Relaxed structures: In0.4375Ga0.5625As0.5625P0.4375/Al0.5Ga0.5As on In0.4375Ga0.5625As0.5625P0.4375(001)

Each layer is strained to the substrate's lattice, and an alloy is one quasirandom cell.

Bulk In0.4375Ga0.5625As0.5625P0.4375, strained in its (001) plane (9 As, 9 Ga, 7 In and 7 P atoms), relaxed in r2SCAN+rVV10:
32
Lattice="8.1317 0 0 0 8.1317 0 0 0 11.4901" pbc="T T T"
In 8.096 4.086 0.689
Ga 4.102 4.157 0.749
Ga 4.094 8.047 0.813
Ga 8.096 8.088 0.754
P 2.029 8.009 2.045
As 2.121 4.186 2.131
P 6.093 8.11 2.149
As 6.009 4.075 2.249
In 2.092 1.971 3.501
Ga 6.044 1.95 3.523
Ga 2.026 6.166 3.534
Ga 6.107 6.171 3.559
P 0.008 6.132 4.79
As 8.034 2.014 4.896
As 4.06 6.139 4.981
As 4.164 2.005 5.101
Ga 4.102 4.112 6.423
In 8.095 4.152 6.358
In 0.01 8.057 6.422
Ga 4.052 8.095 6.472
As 2.108 4.076 7.833
P 2.125 8.111 7.815
As 6.006 8.015 7.921
As 6.025 4.193 7.955
In 2.045 1.968 9.367
In 6.095 2.012 9.399
In 2.077 6.152 9.41
Ga 6.053 6.136 9.455
P 8.032 6.209 10.768
P 0.011 1.903 10.876
P 4.165 6.12 10.891
As 4.062 2.02 11.011

Bulk Al0.5Ga0.5As, strained in its (001) plane (Al0.5Ga0.5As), relaxed in r2SCAN+rVV10:
{"group": "C2", "cell": {"a": 11.5, "b": 11.5, "c": 11.144, "beta": 90.0}, "sites": [["Al", "4c", 0.125, 0.8749, 0.1253], ["Al", "4c", 0.1251, 0.125, 0.375], ["Al", "4c", 0.1251, 0.3751, 0.1248], ["Al", "4c", 0.1251, 0.125, 0.8749], ["As", "2a", 0, 0.2499, 0], ["As", "2a", 0, 0.7501, 0], ["As", "2b", 0, 0.25, 0.5], ["As", "2b", 0, 0.75, 0.5], ["As", "4c", 0, 0, 0.2499], ["As", "4c", 0.0001, 0.5, 0.2499], ["As", "4c", 0.2499, 0, 0], ["As", "4c", 0.2499, 0.25, 0.2499], ["As", "4c", 0.25, 0.25, 0.7502], ["As", "4c", 0.25, 0.5, 0.5001], ["Ga", "4c", 0.1248, 0.625, 0.8749], ["Ga", "4c", 0.1249, 0.625, 0.3751], ["Ga", "4c", 0.125, 0.3752, 0.6248], ["Ga", "4c", 0.1251, 0.8749, 0.6249]]}

A superlattice of the two layers (12 Al, 38 As, 27 Ga, 9 In and 10 P atoms), relaxed in r2SCAN:
96
Lattice="8.1317 0 0 0 8.1317 0 0 0 33.9545" pbc="T T T"
Ga 4.088 4.093 0.667
In 8.099 4.067 0.689
Ga 4.076 8.1 0.733
Ga 8.11 8.107 0.754
P 2.044 8.04 2.027
As 2.137 4.158 2.104
P 6.072 8.121 2.1
As 5.983 4.064 2.202
In 2.092 1.974 3.517
Ga 6.032 1.952 3.499
Ga 2.039 6.162 3.488
Ga 6.087 6.17 3.511
P 0.004 6.131 4.742
As 8.02 2.014 4.885
As 4.058 6.138 4.961
As 4.171 2.003 5.099
In 8.089 4.161 6.339
Ga 4.103 4.113 6.415
In 0.005 8.048 6.401
Ga 4.054 8.091 6.461
As 2.105 4.075 7.824
P 2.124 8.108 7.804
As 6.004 8.011 7.918
As 6.023 4.193 7.951
In 2.053 1.964 9.366
In 6.089 2.01 9.404
In 2.084 6.151 9.407
Ga 6.049 6.133 9.458
P 8.034 6.209 10.757
P 0.013 1.898 10.87
P 4.167 6.121 10.913
As 4.061 2.02 11.039
In 8.104 4.087 12.165
Ga 8.098 8.081 12.239
Ga 4.103 4.162 12.279
Ga 4.1 8.042 12.345
As 2.099 4.198 13.647
P 2.006 7.995 13.554
P 6.126 8.107 13.67
As 6.042 4.079 13.754
In 2.043 1.966 14.987
Ga 6.093 1.961 15.036
Ga 1.984 6.169 15.074
Ga 6.149 6.163 15.085
P 0.002 6.125 16.442
As 4.066 6.143 16.441
As 4.15 2 16.516
As 8.05 2.017 16.497
Ga 4.084 4.093 17.826
Ga 8.118 4.128 17.797
Al 8.12 8.078 17.834
Ga 4.086 8.113 17.902
As 2.027 4.076 19.206
As 6.108 4.093 19.239
As 2.018 8.126 19.244
As 6.12 8.112 19.276
Al 2.024 2.043 20.617
Al 6.11 2.043 20.629
Al 2.032 6.093 20.631
Ga 6.102 6.094 20.671
As 0.004 2.038 22.034
As 4.064 2.037 22.014
As 4.057 6.099 22.044
As 0.012 6.097 22.051
Al 0.004 0.003 23.438
Al 4.065 0.007 23.433
Al 0.004 4.065 23.434
Ga 4.065 4.064 23.435
As 2.035 0.004 24.835
As 6.099 0.003 24.83
As 2.032 4.062 24.831
As 6.102 4.065 24.826
Al 2.032 2.039 26.231
Ga 6.099 2.04 26.234
Ga 2.033 6.092 26.231
Ga 6.099 6.093 26.231
As 0.003 2.039 27.631
As 4.063 2.047 27.622
As 0 6.095 27.639
As 4.065 6.086 27.627
Al 0.002 0.006 29.023
Ga 4.065 0.003 28.993
Ga 0 4.063 29.047
Ga 4.065 4.064 29.05
As 2.049 0.004 30.404
As 6.082 0.014 30.387
As 2.031 4.06 30.469
As 6.1 4.056 30.456
Al 2.051 2.001 31.844
Al 6.077 2 31.842
Al 2.044 6.127 31.822
Ga 6.085 6.132 31.791
As 8.128 1.908 33.192
As 4.083 6.115 33.218
As 8.113 6.203 33.164
As 4.066 2.014 33.275
